Relaxed structures: I4/mmm In(101) on Fm-3m Ag(111)

3 cells of In(101) on 4 of Ag(111), with [13-1] along [10-1]; the film is strained by +0.8% and +0.2% in the plane and −0.7% along its normal. The learned potential PET-MAD placed the film on the substrate, for up to three pairs of terminations. DFT then relaxed up to 6 Å on each side of the interface, with the rest of the substrate held and the rest of the film rigid, and the same atoms of each slab alone.

The interface (Ag20In15), relaxed in r2SCAN+rVV10:
35
Lattice="5.7737 0 0 -2.8869 5.0002 0 0 0 35.84" pbc="T T F"
Ag 0.001 1.666 6.677
Ag 2.888 1.666 6.677
Ag -1.442 4.166 6.677
Ag 1.445 4.166 6.677
Ag 1.445 2.496 9.036
Ag 4.332 2.496 9.036
Ag 0.001 4.996 9.036
Ag 2.888 4.996 9.036
Ag 1.443 0.833 11.386
Ag 4.33 0.833 11.386
Ag 0 3.334 11.386
Ag 2.887 3.334 11.386
Ag 0.01 1.669 13.719
Ag 2.895 1.656 13.747
Ag -1.425 4.155 13.718
Ag 1.451 4.153 13.721
Ag -2.868 4.997 15.996
Ag 1.447 2.487 16.118
Ag 4.324 2.487 16.103
Ag 0.019 4.977 16.105
In 2.817 1.6 18.549
In -0.081 3.285 18.546
In 2.775 4.913 18.733
In 1.877 0.207 21.333
In -1.056 1.896 21.316
In 1.813 3.493 21.386
In 3.717 0.163 24.121
In 0.83 1.829 24.121
In 3.717 3.496 24.121
In 5.654 0.136 26.728
In 2.767 1.803 26.728
In -0.119 3.47 26.728
In 1.817 0.129 29.422
In 4.704 1.796 29.422
In 1.817 3.462 29.422

The strained slab of I4/mmm In(101) alone (In15), relaxed in r2SCAN+rVV10:
15
Lattice="5.7737 0 0 -2.8869 5.0002 0 0 0 24" pbc="T T F"
In 5.568 0.152 6.546
In 2.68 1.819 6.547
In -0.206 3.486 6.547
In 1.665 0.063 9.318
In 4.552 1.73 9.317
In 1.666 3.397 9.318
In 3.628 0.158 11.988
In 0.741 1.824 11.988
In 3.628 3.491 11.988
In 5.565 0.131 14.595
In 2.678 1.798 14.595
In -0.209 3.465 14.595
In 1.728 0.124 17.289
In 4.614 1.791 17.289
In 1.728 3.458 17.289
